Relaxed surfaces of CuGaPb2 (I4/mcm)

Miller indices refer to the conventional cell with roughly a = 6.4 Å, c = 18.0 Å. A slab's termination, or an adsorbate's site, needn't be the most stable one. Unless it was free, the lattice is the bulk crystal's, which may come from another functional.

A (001) slab (4 Cu, 4 Ga and 8 Pb atoms), relaxed in r2SCAN:
16
Lattice="6.4393 0 0 0 6.4393 0 0 0 20.0324" pbc="T T F"
Pb 4.527 1.307 7.183
Pb 1.307 1.912 7.183
Pb 5.132 4.527 7.183
Pb 1.912 5.132 7.183
Cu 0 0 8.839
Cu 3.22 3.22 8.839
Ga 2.275 0.945 10.016
Ga 5.494 2.275 10.016
Ga 0.945 4.164 10.016
Ga 4.164 5.494 10.016
Cu 0 0 11.193
Cu 3.22 3.22 11.193
Pb 4.527 1.307 12.849
Pb 1.307 1.912 12.849
Pb 5.132 4.527 12.849
Pb 1.912 5.132 12.849

A (001) slab with H added as an adsorbate (4 Cu, 4 Ga, 1 H and 8 Pb atoms), relaxed in r2SCAN with the first 10 atoms held:
17
Lattice="6.4393 0 0 0 6.4393 0 0 0 20.0324" pbc="T T F"
Pb 4.527 1.307 5.933
Pb 1.307 1.912 5.933
Pb 5.132 4.527 5.933
Pb 1.912 5.132 5.933
Cu 0 0 7.589
Cu 3.22 3.22 7.589
Ga 2.275 0.945 8.766
Ga 5.494 2.275 8.766
Ga 0.945 4.164 8.766
Ga 4.164 5.494 8.766
H 0 3.22 9.806
Cu 0 0 9.952
Cu 3.22 3.22 9.952
Pb 1.944 1.276 11.648
Pb 4.496 5.163 11.648
Pb 5.139 1.92 11.775
Pb 1.3 4.52 11.775

A (001) slab with H added as an adsorbate (4 Cu, 4 Ga, 1 H and 8 Pb atoms), relaxed in r2SCAN with the first 10 atoms held:
17
Lattice="6.4393 0 0 0 6.4393 0 0 0 20.0324" pbc="T T F"
Pb 4.527 1.307 5.933
Pb 1.307 1.912 5.933
Pb 5.132 4.527 5.933
Pb 1.912 5.132 5.933
Cu 0 0 7.589
Cu 3.22 3.22 7.589
Ga 2.275 0.945 8.766
Ga 5.494 2.275 8.766
Ga 0.945 4.164 8.766
Ga 4.164 5.494 8.766
Cu 6.403 0.027 9.944
Cu 3.247 3.183 9.944
Pb 4.314 1.094 11.495
Pb 1.719 4.939 11.598
Pb 1.19 1.77 11.765
Pb 4.99 4.41 11.765
H 5.395 2.176 12.764

A (001) slab (4 Cu, 4 Ga and 8 Pb atoms), relaxed in r2SCAN with the first 10 atoms held:
16
Lattice="6.4393 0 0 0 6.4393 0 0 0 20.0324" pbc="T T F"
Pb 4.527 1.307 5.933
Pb 1.307 1.912 5.933
Pb 5.132 4.527 5.933
Pb 1.912 5.132 5.933
Cu 0 0 7.589
Cu 3.22 3.22 7.589
Ga 2.275 0.945 8.766
Ga 5.494 2.275 8.766
Ga 0.945 4.164 8.766
Ga 4.164 5.494 8.766
Cu 0 0 9.956
Cu 3.22 3.22 9.956
Pb 1.986 1.234 11.676
Pb 5.206 1.987 11.673
Pb 1.233 4.453 11.673
Pb 4.453 5.206 11.676
